Relaxed point defects in Si2LiAlP4 (I-4)

Each is one defect in a periodic cell, named by the atoms that it adds and removes. Nearby atoms may have rearranged, and its site needn't be the most stable one. Unless it was free, the lattice is the bulk crystal's, which may come from another functional.

One interstitial P atom (Al6Li6P25Si12, charge -2, atomic moments summing to 0.2 μB), loosely relaxed in r2SCAN+rVV10:
49
Lattice="2.7067 -8.12 -5.1934 2.7067 8.12 -5.1934 8.12 -2.7067 5.1934" pbc="T T T"
Si 5.424 -2.666 -7.78
P 3.947 1.566 -6.578
P 4.052 -3.902 -6.506
P 6.767 -1.42 -6.461
Li 5.23 0.015 -5.364
Li 5.386 -5.4 -5.248
Si 8.119 -2.676 -5.208
Si 13.526 -2.708 -5.19
Si 8.038 2.76 -5.206
Li 5.456 5.288 -5.058
Si 2.987 2.402 -4.73
P 6.622 1.425 -4.089
P 3.97 -6.763 -3.921
P 6.856 -4.051 -3.944
P 12.281 -4.005 -3.857
P 3.968 -1.39 -3.919
P 9.301 -1.282 -3.936
P 4.067 4.006 -3.674
Si 7.902 0.099 -2.817
Al 5.403 -2.723 -2.657
Al 5.414 -8.1 -2.592
Si 2.673 -5.416 -2.641
Si 8.04 -5.368 -2.561
Al 10.758 -2.642 -2.64
Si 8.151 5.399 -2.551
Al 5.482 2.66 -2.429
Si 2.837 -0.274 -2.312
P 9.071 1.608 -1.695
P 9.572 -9.552 -1.352
P 4.031 -4.138 -1.355
P 6.706 -1.213 -1.381
P 9.428 -4.099 -1.29
P 6.709 -6.621 -1.24
P 6.833 4.166 -1.167
P 1.326 -1.439 -1.109
P 4.099 1.17 -1.141
Li 8.135 -8.146 -0.064
Si 10.791 -5.381 -0.043
Li 8.24 -2.417 -0.022
P 9.129 0.335 -0.01
Si 5.454 -0.037 0.089
Li 8.101 2.711 0.176
P 9.565 -6.748 1.239
P 6.652 -3.959 1.183
P 4.176 -1.371 1.364
P 6.588 1.378 1.404
P 9.786 -1.661 1.655
Al 8.283 0.039 2.414
Al 8.133 -5.341 2.49

One interstitial Al atom (Al7Li6P24Si12, charge +3), relaxed in r2SCAN+rVV10:
49
Lattice="2.7067 -8.12 -5.1934 2.7067 8.12 -5.1934 8.12 -2.7067 5.1934" pbc="T T T"
Si 5.416 2.724 -7.765
Si 5.59 -2.687 -7.724
P 4.022 -3.928 -6.507
P 6.825 -1.408 -6.407
P 4.121 1.504 -6.386
Li 5.381 -5.478 -5.184
Si 8.166 -2.702 -5.181
Li 5.429 -0.002 -5.157
Si 2.714 2.738 -5.172
Si 8.083 2.721 -5.185
Si 2.689 -2.717 -5.06
P 6.847 -4.045 -3.955
P 3.894 -6.798 -3.896
P 3.964 -1.337 -3.897
P 9.381 -1.332 -3.902
P 6.876 1.357 -3.897
P 3.98 4.076 -3.903
P 12.369 -4.004 -3.791
Al 10.823 -5.424 -2.83
Al 5.413 -8.118 -2.628
Si 7.943 -5.433 -2.587
Al 5.41 -2.713 -2.598
Si 2.704 -0.014 -2.583
Si 8.131 0.021 -2.606
Al 5.423 2.699 -2.609
Al 10.809 2.707 -2.609
Al 10.868 -2.505 -2.536
P 9.403 -9.616 -1.256
P 6.704 -6.68 -1.252
P 9.502 -4.206 -1.332
P 4.061 -4.145 -1.287
P 1.348 -1.273 -1.293
P 6.798 -1.258 -1.321
P 9.5 1.234 -1.289
P 4.056 1.26 -1.301
P 6.751 4.192 -1.321
Li 8.122 2.72 -0.202
Si 5.392 -0.055 -0.118
Li 8.102 -8.105 -0.018
Li 2.727 -2.679 0.005
Li 8.116 -2.693 -0.013
P 9.546 -6.804 1.299
P 6.669 -4.068 1.258
P 9.61 -1.379 1.263
P 4.202 -1.317 1.274
P 6.581 1.295 1.351
Si 5.414 -2.727 2.549
Al 8.094 -0.199 2.606
Si 8.136 -2.692 5.113

One interstitial Al atom (Al7Li6P24Si12, charge +2, atomic moments summing to 0.3 μB), relaxed in r2SCAN+rVV10:
49
Lattice="2.7067 -8.12 -5.1934 2.7067 8.12 -5.1934 8.12 -2.7067 5.1934" pbc="T T T"
Si 5.573 -2.723 -7.772
Si 5.412 2.718 -7.765
P 4.04 -3.938 -6.507
P 6.807 -1.422 -6.453
P 4.103 1.49 -6.406
Li 5.386 -5.466 -5.181
Si 8.139 -2.694 -5.192
Li 5.433 -0.005 -5.179
Si 2.719 2.725 -5.169
Si 8.08 2.71 -5.185
Si 2.695 -2.721 -5.058
P 3.898 -6.789 -3.904
P 6.821 -4.019 -3.946
P 3.98 -1.337 -3.898
P 9.359 -1.324 -3.909
P 6.868 1.351 -3.889
P 4.015 4.052 -3.918
P 12.339 -4.008 -3.796
Al 10.83 -5.423 -2.798
Al 5.414 -8.114 -2.631
Si 7.949 -5.398 -2.602
Al 5.407 -2.706 -2.593
Al 10.845 -2.524 -2.562
Si 2.725 -0.015 -2.592
Si 8.119 0.014 -2.6
Al 5.429 2.691 -2.601
Al 10.802 2.705 -2.597
P 9.426 -9.608 -1.264
P 6.713 -6.667 -1.265
P 4.062 -4.151 -1.288
P 9.482 -4.189 -1.314
P 1.353 -1.263 -1.303
P 6.791 -1.257 -1.301
P 9.496 1.228 -1.281
P 4.058 1.259 -1.286
P 6.748 4.191 -1.309
Li 8.124 2.719 -0.186
Si 5.41 -0.03 -0.09
Li 8.104 -8.106 -0.022
Li 2.735 -2.674 -0.006
Li 8.104 -2.69 0.012
P 9.54 -6.799 1.314
P 6.655 -4.072 1.269
P 9.625 -1.394 1.272
P 4.208 -1.32 1.275
P 6.614 1.31 1.368
Si 5.413 -2.722 2.566
Al 8.118 -0.188 2.581
Si 8.136 -2.701 5.121

One interstitial Si atom (Al6Li6P24Si13, charge +4), loosely relaxed in r2SCAN+rVV10:
49
Lattice="2.7067 -8.12 -5.1934 2.7067 8.12 -5.1934 8.12 -2.7067 5.1934" pbc="T T T"
Si 5.448 -0.012 -10.343
Si 5.426 -2.86 -7.699
Al 8.135 -0.072 -7.711
Si 5.398 2.662 -7.706
P 6.802 -1.567 -6.453
P 4.056 -4.048 -6.407
P 3.977 1.468 -6.442
Si 2.715 -2.765 -5.163
Li 5.371 -0.07 -5.229
Li 10.783 -0.087 -5.166
Si 8.102 2.642 -5.183
Li 5.421 5.381 -5.175
Li 5.356 -5.548 -5.098
Si 8.069 -2.777 -5.068
Si 2.689 2.662 -5.079
P 6.833 -4.16 -3.865
P 3.944 -1.416 -3.882
P 9.337 -1.381 -3.862
P 6.836 1.293 -3.919
P 3.969 4.032 -3.875
P 3.897 -6.889 -3.761
P 12.204 -4.157 -3.848
Al 5.379 -2.775 -2.578
Si 2.703 -0.07 -2.584
Si 8.014 -0.058 -2.595
Al 5.356 2.575 -2.604
Si 8.078 -5.409 -2.501
Al 10.719 -2.707 -2.494
P 1.328 -1.319 -1.261
P 6.766 -1.335 -1.263
Li 9.505 3.955 -1.346
P 9.443 -9.634 -1.237
P 6.774 -6.733 -1.235
P 4.055 -4.214 -1.24
P 9.463 -4.225 -1.215
P 4.015 1.19 -1.242
P 9.41 1.262 -1.217
P 6.775 4.054 -1.207
Si 5.406 -0.076 -0.069
Li 8.108 -2.756 0.033
Si 8.042 2.595 0.123
P 9.621 -6.92 1.242
P 6.664 -4.136 1.299
P 4.17 -1.353 1.305
P 9.557 -1.427 1.317
P 6.649 1.287 1.336
Al 8.263 -5.522 2.465
Si 5.428 -2.704 2.53
Al 8.18 -0.106 2.674

One interstitial Si atom (Al6Li6P24Si13, charge +3, atomic moments summing to 0.3 μB), loosely relaxed in r2SCAN+rVV10:
49
Lattice="2.7067 -8.12 -5.1934 2.7067 8.12 -5.1934 8.12 -2.7067 5.1934" pbc="T T T"
Si 5.405 -2.837 -7.735
Al 8.111 -0.066 -7.729
Si 5.409 2.623 -7.727
P 6.711 -1.489 -6.464
P 4.059 1.362 -6.452
P 4.058 -4.038 -6.425
Si 2.707 -2.775 -5.171
Li 10.773 -0.093 -5.192
Si 8.091 2.628 -5.166
Li 5.417 5.37 -5.173
Si 2.723 8.089 -5.166
Li 5.376 -5.511 -5.117
Si 8.022 -2.685 -5.09
Li 5.387 -0.064 -5.112
Si 2.779 2.605 -5.117
P 12.17 -4.185 -3.89
P 6.837 -4.115 -3.865
P 3.924 -1.436 -3.86
P 3.983 4.016 -3.864
P 3.915 -6.882 -3.827
P 9.328 -1.358 -3.839
P 6.853 1.314 -3.839
Al 5.373 -2.775 -2.557
Si 2.696 -0.076 -2.572
Al 5.374 2.618 -2.552
Si 8.083 -5.399 -2.522
Al 10.727 -2.735 -2.528
Si 8.065 -0.034 -2.539
Li 9.506 3.904 -1.354
P 9.454 -9.635 -1.264
P 6.759 -6.721 -1.254
P 1.318 -1.339 -1.267
P 4.044 -4.235 -1.238
P 9.455 -4.22 -1.214
P 6.767 -1.324 -1.247
P 4.019 1.19 -1.239
P 9.521 1.206 -1.181
P 6.708 4.155 -1.163
Si 5.406 -0.065 -0.049
Si 7.988 2.593 0.033
Li 8.103 -2.758 0.057
P 9.619 -6.939 1.231
P 6.648 -4.142 1.317
P 4.162 -1.359 1.306
P 9.593 -1.427 1.306
P 6.657 1.307 1.338
Al 8.26 -5.564 2.466
Si 5.394 -2.71 2.554
Al 8.193 -0.099 2.646

P in place of one Li atom (Al6Li5P25Si12, charge +2), loosely relaxed in r2SCAN+rVV10:
48
Lattice="2.7067 -8.12 -5.1934 2.7067 8.12 -5.1934 8.12 -2.7067 5.1934" pbc="T T T"
Si 5.418 -2.698 -7.731
P 4.084 -3.989 -6.465
P 6.934 -1.576 -6.362
P 3.932 1.655 -6.383
P 5.412 -0.048 -5.383
Si 2.75 -2.696 -5.271
Li 5.396 -5.431 -5.121
Si 8.272 -2.853 -5.143
P 4.048 -1.283 -3.962
P 6.745 1.253 -4.033
P 6.931 -4.114 -3.895
P 9.421 -1.367 -3.9
P 3.911 4.134 -3.915
P 3.935 -6.794 -3.838
P 12.329 -4.018 -3.818
Al 5.457 -8.134 -2.589
Si 8.145 -5.452 -2.569
Si 2.71 -5.375 -2.592
Al 5.513 -2.725 -2.619
Si 8.089 -0.07 -2.622
Si 2.707 0.1 -2.618
Al 5.316 2.705 -2.637
Si 8.106 5.383 -2.606
Al 10.843 -2.672 -2.54
P 9.347 1.352 -1.367
P 9.45 -9.618 -1.264
P 6.784 -6.696 -1.265
P 9.486 -4.156 -1.278
P 4.064 -4.123 -1.33
P 6.763 -1.259 -1.27
P 1.363 -1.231 -1.349
P 4.048 1.27 -1.264
P 6.821 4.039 -1.336
Si 5.378 -5.432 -0.113
Li 8.179 -8.093 0.035
Li 8.087 -2.757 0.027
Li 2.686 -2.693 -0.044
Si 0.017 -0.005 0.002
Si 5.394 -0.01 0.004
Si 10.659 0.166 0.021
Li 8.132 2.726 0.128
P 9.65 -6.686 1.296
P 6.563 -4.132 1.254
P 4.145 -1.385 1.275
P 9.535 -1.316 1.269
P 6.648 1.319 1.305
Al 8.1 -5.386 2.548
Al 8.079 -0.025 2.627

P in place of one Li atom (Al6Li5P25Si12, charge +4), loosely relaxed in r2SCAN+rVV10:
48
Lattice="2.7067 -8.12 -5.1934 2.7067 8.12 -5.1934 8.12 -2.7067 5.1934" pbc="T T T"
Si 5.294 -2.709 -7.853
P 4.064 -4.003 -6.531
P 6.702 -1.388 -6.436
P 4.081 1.394 -6.447
Li 5.408 -5.407 -5.216
P 5.389 0 -5.192
Li 5.389 5.416 -5.202
Si 8.09 -2.707 -5.092
P 3.964 -6.786 -3.955
P 12.257 -4.062 -3.999
P 3.999 -1.338 -3.973
P 6.847 -4.091 -3.9
P 9.387 -1.33 -3.917
P 6.802 1.313 -3.946
P 3.922 4.096 -3.932
Al 5.455 -8.053 -2.652
Al 10.775 -2.807 -2.657
Si 2.818 -5.416 -2.643
Si 8.135 -5.438 -2.622
Al 5.482 -2.743 -2.563
Si 2.684 0.067 -2.58
Al 5.289 2.759 -2.571
Si 8.062 5.452 -2.581
Si 8.123 -0.123 -2.545
P 9.456 -9.577 -1.301
P 6.794 -6.684 -1.29
P 9.437 -4.168 -1.278
P 4.035 -4.137 -1.286
P 1.377 -1.27 -1.32
P 9.562 1.154 -1.345
P 4.051 1.251 -1.285
P 6.635 4.255 -1.318
P 6.75 -1.288 -1.227
Li 8.093 2.691 -0.157
Si 10.839 -5.452 -0.134
Si 5.398 -5.43 -0.115
Li 8.183 -8.076 0.02
Si 5.385 0.002 0.004
Li 7.997 -2.863 0.097
Si 10.772 -0.038 0.098
P 6.662 1.364 1.233
P 9.676 -6.713 1.311
P 4.13 -1.366 1.265
P 9.519 -1.419 1.27
P 6.469 -4.232 1.416
Al 8.151 -5.427 2.585
Al 8.066 -0.016 2.551
Si 8.126 -2.704 5.129

P in place of one Li atom (Al6Li5P25Si12, charge -2), loosely relaxed in r2SCAN+rVV10:
48
Lattice="2.7067 -8.12 -5.1934 2.7067 8.12 -5.1934 8.12 -2.7067 5.1934" pbc="T T T"
Si 5.354 -0.002 -10.27
Si 5.377 2.742 -7.658
Si 5.222 -2.588 -7.448
P 7.395 -1.651 -6.843
P 3.853 -4.049 -6.419
P 4.137 1.487 -6.209
P 5.572 -1.198 -5.699
Li 5.38 -5.39 -5.182
Si 8.374 -2.738 -5.214
Li 5.353 5.386 -5.092
P 6.817 1.318 -4.078
P 6.937 -3.985 -3.999
P 3.789 -1.275 -3.901
P 3.897 -6.721 -3.827
P 12.218 -4.019 -3.797
P 9.483 -1.336 -3.836
P 3.778 4.157 -3.743
Al 5.422 -2.589 -2.809
Al 5.598 -7.944 -2.686
Si 8.163 -5.321 -2.65
Si 8.121 0.067 -2.69
Al 5.371 2.707 -2.698
Si 2.561 0.024 -2.555
Al 10.775 2.737 -2.521
Al 10.922 -2.615 -2.425
P 6.766 -1.203 -1.415
P 6.836 -6.529 -1.305
P 9.486 -4.128 -1.267
P 4.102 -4.046 -1.335
P 4.021 1.268 -1.32
P 9.424 1.26 -1.273
P 6.895 4.02 -1.332
P 9.426 -9.618 -1.244
P 1.291 -1.222 -1.175
Li 8.068 -2.664 -0.067
Si 5.43 0.014 -0.107
Li 8.107 -8.073 -0.021
Si 5.391 -5.356 -0.041
Si 10.712 -5.447 0.066
Si 10.777 0.064 0.078
Li 8.187 2.681 0.087
P 4.234 -1.322 1.225
P 6.678 -4.051 1.262
P 9.476 -1.325 1.308
P 6.629 1.355 1.255
P 9.5 -6.773 1.402
Si 5.432 -2.733 2.582
Al 7.99 -0.033 2.606

P in place of one Li atom (Al6Li5P25Si12, charge +3, atomic moments summing to 0.5 μB), loosely relaxed in r2SCAN+rVV10:
48
Lattice="2.7067 -8.12 -5.1934 2.7067 8.12 -5.1934 8.12 -2.7067 5.1934" pbc="T T T"
Si 5.344 -2.717 -7.808
P 4.065 -3.997 -6.502
P 3.977 1.54 -6.465
P 6.821 -1.503 -6.437
P 5.404 -0.033 -5.273
Li 5.392 -5.423 -5.179
Si 8.16 -2.783 -5.126
P 4.018 -1.319 -3.951
P 6.764 1.277 -3.97
P 3.94 -6.794 -3.909
P 6.875 -4.109 -3.899
P 12.286 -4.049 -3.923
P 9.385 -1.35 -3.922
P 3.918 4.1 -3.931
Al 5.449 -8.093 -2.635
Si 2.755 -5.398 -2.634
Si 8.132 -5.45 -2.598
Al 5.488 -2.748 -2.581
Al 10.796 -2.748 -2.623
Si 8.098 -0.1 -2.581
Si 2.683 0.073 -2.595
Al 5.299 2.727 -2.592
Si 8.079 5.407 -2.602
P 9.44 1.255 -1.356
P 9.444 -9.603 -1.292
P 6.778 -6.695 -1.284
P 9.457 -4.163 -1.288
P 4.038 -4.147 -1.304
P 1.358 -1.264 -1.338
P 4.04 1.25 -1.272
P 6.725 4.145 -1.323
P 6.749 -1.279 -1.248
Si 5.379 -5.444 -0.107
Si 10.85 -5.424 -0.106
Li 8.171 -8.093 0.017
Li 2.678 -2.705 -0.033
Si 5.383 -0.011 0.006
Si 10.715 0.058 0.045
Li 8.097 2.7 -0.011
Li 8.046 -2.805 0.05
P 9.652 -6.704 1.29
P 6.526 -4.172 1.313
P 4.13 -1.385 1.265
P 9.529 -1.372 1.261
P 6.647 1.333 1.272
Al 8.114 -5.414 2.556
Al 8.07 -0.028 2.585
Si 8.124 -2.713 5.15

P in place of one Li atom (Al6Li5P25Si12, charge +1, atomic moments summing to 0.4 μB), loosely relaxed in r2SCAN+rVV10:
48
Lattice="2.7067 -8.12 -5.1934 2.7067 8.12 -5.1934 8.12 -2.7067 5.1934" pbc="T T T"
Si 5.4 -0.006 -10.362
Si 5.396 2.733 -7.764
Si 5.417 -2.705 -7.714
P 4.063 -3.964 -6.429
P 7.005 -1.58 -6.425
P 3.955 1.63 -6.351
P 5.666 0.073 -5.579
Si 2.721 -2.687 -5.194
Li 5.407 -5.431 -5.145
Si 8.271 -2.87 -5.144
P 6.81 1.275 -4.067
P 3.987 -1.269 -3.952
P 3.921 -6.776 -3.86
P 6.913 -4.1 -3.884
P 9.432 -1.398 -3.891
P 3.892 4.117 -3.911
P 12.312 -4.017 -3.783
Al 5.315 2.668 -2.667
Al 5.455 -8.115 -2.625
Si 8.14 -5.44 -2.568
Al 5.442 -2.692 -2.648
Si 8.093 -0.073 -2.642
Si 2.681 0.027 -2.597
Si 8.106 5.385 -2.615
Al 10.84 -2.679 -2.485
P 6.814 4.025 -1.355
P 9.433 -9.617 -1.256
P 6.779 -6.689 -1.28
P 4.067 -4.129 -1.326
P 6.76 -1.262 -1.302
P 1.321 -1.243 -1.296
P 4.041 1.252 -1.278
P 9.331 1.329 -1.349
P 9.468 -4.166 -1.25
Si 5.409 -5.405 -0.101
Li 8.143 -8.106 0.029
Li 2.684 -2.704 -0.03
Li 8.094 -2.716 0.017
Si 5.411 -0.005 -0.017
Si 10.653 0.132 0.024
Li 8.132 2.735 0.126
P 9.601 -6.727 1.309
P 6.608 -4.099 1.258
P 4.163 -1.372 1.255
P 9.528 -1.322 1.311
P 6.651 1.327 1.307
Al 8.09 -5.402 2.576
Al 8.08 -0.015 2.65

P in place of one Li atom (Al6Li5P25Si12, charge -1, atomic moments summing to 0.5 μB), loosely relaxed in r2SCAN+rVV10:
48
Lattice="2.7067 -8.12 -5.1934 2.7067 8.12 -5.1934 8.12 -2.7067 5.1934" pbc="T T T"
Si 5.39 2.745 -7.699
Si 5.307 -2.564 -7.52
P 7.235 -1.523 -6.679
P 3.95 -3.992 -6.417
P 4.146 1.478 -6.27
P 5.439 -1.234 -5.474
Li 5.404 -5.38 -5.17
Si 8.343 -2.754 -5.192
Li 5.369 5.377 -5.167
Si 13.474 -2.689 -5.11
Si 2.685 2.759 -5.136
P 6.806 1.274 -4.066
P 6.943 -4.014 -3.965
P 3.901 -6.71 -3.872
P 9.466 -1.343 -3.854
P 12.252 -4.003 -3.793
P 3.748 -1.304 -3.805
P 3.831 4.145 -3.793
Al 5.443 -2.606 -2.786
Al 5.565 -7.969 -2.742
Si 8.126 0.048 -2.671
Al 5.378 2.693 -2.7
Si 8.164 -5.356 -2.633
Al 10.786 2.734 -2.557
Si 2.546 0.082 -2.526
Al 10.898 -2.625 -2.445
P 6.766 -1.209 -1.389
P 9.437 -9.598 -1.272
P 6.812 -6.578 -1.32
P 4.116 -4.08 -1.349
P 9.477 -4.128 -1.261
P 4.031 1.287 -1.302
P 9.455 1.257 -1.284
P 6.865 4.055 -1.34
P 1.287 -1.215 -1.197
Si 5.426 0.015 -0.088
Li 8.105 -8.088 -0.03
Si 5.381 -5.398 -0.047
Li 8.067 -2.673 -0.038
Si 10.731 -5.432 0.05
Li 8.195 2.701 0.07
P 4.21 -1.345 1.207
P 6.653 -4.071 1.255
P 9.487 -1.301 1.296
P 6.647 1.359 1.256
P 9.514 -6.775 1.361
Si 5.426 -2.721 2.569
Al 8.04 0.01 2.611

Li in place of one P atom (Al6Li7P23Si12, charge +2), loosely relaxed in r2SCAN+rVV10:
48
Lattice="2.7067 -8.12 -5.1934 2.7067 8.12 -5.1934 8.12 -2.7067 5.1934" pbc="T T T"
Si 5.322 -2.722 -7.791
Al 8.21 -0.247 -7.725
Si 5.201 2.852 -7.653
P 4.012 1.427 -6.451
P 3.982 -4.003 -6.428
P 6.698 -1.507 -6.448
Li 6.338 -4.525 -6.208
Li 10.741 -0.044 -5.254
Li 5.354 -0.043 -5.19
Si 8.068 2.639 -5.156
Li 5.357 5.332 -5.152
Si 2.867 -8.041 -5.053
Si 8.104 -2.72 -5.139
Li 4.831 -5.831 -4.622
P 6.796 -4.098 -3.88
P 12.329 -4.001 -3.897
P 3.898 -1.368 -3.887
P 9.342 -1.371 -3.871
P 6.851 1.251 -3.904
P 3.91 3.985 -3.815
Si 8.094 -5.453 -2.596
Al 5.373 -2.674 -2.59
Al 10.793 -2.743 -2.591
Si 2.654 -0.044 -2.551
Al 5.447 2.582 -2.592
Si 8.104 -0.039 -2.539
Al 10.755 2.693 -2.522
Si 8.139 5.328 -2.507
P 6.651 -6.687 -1.367
P 4.054 -4.223 -1.32
P 9.424 -4.189 -1.28
P 6.723 -1.269 -1.256
P 9.498 -9.632 -1.207
P 1.342 -1.291 -1.237
P 3.978 1.216 -1.194
P 9.443 1.211 -1.218
P 6.713 4.11 -1.229
Si 10.765 -5.414 0.026
Li 8.064 -2.749 0.02
Si 5.386 -0.031 0.032
Si 10.772 -0.043 0.066
Li 8.117 2.708 0.072
P 9.482 -6.788 1.259
P 6.621 -4.127 1.301
P 4.203 -1.481 1.277
P 9.53 -1.413 1.32
P 6.624 1.32 1.309
Al 8.058 -0.062 2.615

Li in place of one P atom (Al6Li7P23Si12, charge +4), loosely relaxed in r2SCAN+rVV10:
48
Lattice="2.7067 -8.12 -5.1934 2.7067 8.12 -5.1934 8.12 -2.7067 5.1934" pbc="T T T"
Si 5.502 -2.748 -7.778
Si 5.049 3.224 -7.531
Al 8.788 -0.63 -7.412
Li 6.414 0.878 -7.368
P 4.071 -3.947 -6.497
P 6.808 -1.455 -6.451
P 4.04 1.563 -6.475
Si 8.168 -2.718 -5.174
Si 8.076 2.63 -5.195
Li 5.367 0.004 -5.148
Li 5.243 -5.502 -5.02
P 6.875 -4.072 -3.98
P 9.36 -1.265 -3.966
P 3.918 -1.332 -3.934
P 6.817 1.358 -3.899
P 3.99 4.071 -3.923
P 12.613 -3.705 -3.702
Si 8.147 -5.392 -2.684
Al 5.49 -2.603 -2.723
Si 2.704 0.052 -2.659
Al 10.771 2.642 -2.71
Al 10.769 -2.576 -2.637
Si 8.117 0.052 -2.6
Al 5.374 2.708 -2.541
P 6.601 -6.617 -1.535
P 4.187 -4.221 -1.488
P 9.421 -9.563 -1.416
P 9.476 -4.121 -1.375
P 1.37 -1.314 -1.433
P 6.785 -1.215 -1.339
P 9.468 1.305 -1.276
P 6.809 4.178 -1.316
P 3.967 1.271 -1.23
Si 10.591 5.121 -0.412
Li 8.038 -8.058 -0.141
Si 10.85 -5.328 -0.104
Li 2.682 -2.773 -0.12
Li 8.124 -2.685 -0.086
Si 5.447 0.042 -0.086
Si 10.776 0.058 0.051
Li 8.27 2.899 0.136
P 9.549 -6.748 1.09
P 6.713 -4.133 1.135
P 4.289 -1.505 1.081
P 9.547 -1.355 1.237
P 6.678 1.384 1.225
Si 5.475 -2.825 2.453
Al 8.141 0.041 2.515

Li in place of one P atom (Al6Li7P23Si12, charge -2), loosely relaxed in r2SCAN+rVV10:
48
Lattice="2.7067 -8.12 -5.1934 2.7067 8.12 -5.1934 8.12 -2.7067 5.1934" pbc="T T T"
Al 7.985 -0.183 -8.027
Si 5.41 -2.729 -7.683
P 3.988 -4.056 -6.409
P 6.806 -1.502 -6.415
P 4.076 1.556 -6.448
Si 8.148 -2.744 -5.161
Li 5.413 0.014 -5.232
Li 5.353 5.391 -5.183
Li 5.161 -5.753 -4.835
Si 3.535 -8.003 -4.677
P 6.837 -4.107 -3.931
P 3.955 -1.352 -3.949
P 9.401 -1.367 -3.885
P 6.874 1.355 -3.908
P 12.609 -3.849 -3.816
P 3.921 4.057 -3.843
Si 2.777 -5.4 -2.618
Si 8.091 -5.447 -2.626
Al 5.4 -2.709 -2.605
Al 10.943 -2.668 -2.583
Si 2.698 -0.047 -2.582
Si 8.15 0.022 -2.598
Al 5.407 2.706 -2.564
P 6.621 -6.717 -1.447
P 9.499 -4.17 -1.351
P 1.391 -1.255 -1.267
P 6.774 -1.229 -1.325
P 4.016 1.26 -1.254
P 9.46 1.295 -1.25
P 6.793 4.178 -1.302
P 4.05 -4.091 -1.233
Li 8.06 -8.159 -0.181
Si 5.4 -5.417 -0.058
Si 10.767 -5.422 0.01
Li 8.125 -2.722 -0.03
Si 5.411 0.002 -0.038
Si 10.808 0.022 0.024
Li 10.709 -8.467 0.126
Li 8.283 2.913 0.1
P 4.192 -1.409 1.171
P 6.677 1.402 1.211
P 9.49 -6.708 1.321
P 6.635 -4.081 1.255
P 9.583 -1.362 1.287
Si 5.412 -2.651 2.533
Al 8 -0.081 2.536
Al 8.09 -5.323 2.643
P 6.795 -1.61 3.823

Li in place of one P atom (Al6Li7P23Si12, charge -4), loosely relaxed in r2SCAN+rVV10:
48
Lattice="2.7067 -8.12 -5.1934 2.7067 8.12 -5.1934 8.12 -2.7067 5.1934" pbc="T T T"
Al 7.753 0.073 -7.895
Si 5.411 -2.722 -7.705
Si 5.897 2.088 -7.624
P 3.96 -4.019 -6.433
P 6.783 -1.533 -6.397
P 4.051 1.475 -6.402
Si 8.144 -2.757 -5.159
Li 5.449 0.012 -5.202
Li 5.186 -5.716 -5.01
Si 3.58 -8.009 -4.754
P 3.964 -1.383 -3.967
P 6.843 -4.127 -3.927
P 9.377 -1.356 -3.88
P 6.9 1.387 -3.895
P 3.939 4.068 -3.861
P 12.631 -3.831 -3.844
Si 8.105 -5.447 -2.617
Al 5.352 -2.776 -2.608
Al 10.943 -2.65 -2.634
Si 2.707 -0.045 -2.633
Si 8.112 0.023 -2.585
Al 5.431 2.715 -2.584
P 9.456 -9.64 -1.361
P 6.667 -6.695 -1.403
P 9.515 -4.126 -1.423
P 4.043 -4.244 -1.257
P 1.408 -1.264 -1.328
P 6.728 -1.256 -1.311
P 4.037 1.253 -1.299
P 9.46 1.296 -1.26
P 6.809 4.194 -1.3
Li 8.049 -8.106 -0.125
Si 5.462 -5.386 -0.015
Si 10.693 -5.396 -0.007
Li 2.701 -2.736 -0.04
Li 8.137 -2.728 -0.039
Si 5.37 -0.014 -0.01
Si 10.82 0.023 0.005
Li 8.286 2.917 0.092
Li 10.654 -8.442 0.292
P 6.661 1.411 1.186
P 9.465 -6.669 1.26
P 6.636 -4.019 1.307
P 4.066 -1.299 1.26
P 9.567 -1.326 1.288
Si 5.37 -2.567 2.527
Al 7.992 -0.045 2.548
Al 8.113 -5.347 2.562

Li in place of one P atom (Al6Li7P23Si12, charge +3, atomic moments summing to 0.4 μB), relaxed in r2SCAN+rVV10:
48
Lattice="2.7067 -8.12 -5.1934 2.7067 8.12 -5.1934 8.12 -2.7067 5.1934" pbc="T T T"
Li 5.78 0.39 -7.874
Si 5.465 -2.755 -7.811
Al 8.631 -0.37 -7.517
P 4.094 -3.96 -6.47
P 6.79 -1.439 -6.498
P 4.059 1.561 -6.525
Si 8.144 -2.708 -5.198
Li 5.417 0.058 -5.19
Si 8.105 2.676 -5.183
Li 5.158 -5.603 -4.943
P 6.854 -4.073 -3.979
P 3.969 -1.301 -3.958
P 9.343 -1.291 -3.962
P 12.406 -3.955 -3.882
P 6.849 1.379 -3.894
P 3.999 4.065 -3.934
Si 8.176 -5.353 -2.669
Al 5.492 -2.596 -2.7
Al 10.803 -2.616 -2.68
Si 2.737 0.041 -2.641
Si 8.13 0.051 -2.606
Al 5.386 2.714 -2.55
Si 2.477 -4.98 -2.405
P 9.491 -9.567 -1.356
P 6.769 -6.58 -1.376
P 4.193 -4.144 -1.401
P 9.513 -4.094 -1.36
P 1.412 -1.289 -1.398
P 6.792 -1.196 -1.321
P 9.501 1.285 -1.301
P 6.782 4.19 -1.309
P 3.991 1.286 -1.224
Li 8.11 -8.117 -0.073
Si 10.871 -5.325 -0.09
Li 2.712 -2.73 -0.069
Li 8.134 -2.676 -0.066
Si 5.45 0.051 -0.055
Si 10.798 0.051 0.031
Li 8.167 2.78 0
P 9.574 -6.71 1.138
P 6.7 -4.077 1.195
P 4.277 -1.444 1.157
P 9.581 -1.349 1.248
P 6.684 1.381 1.257
Al 8.091 -5.414 2.529
Si 5.476 -2.77 2.538
Al 8.15 0.033 2.546
Si 8.123 -2.797 4.972
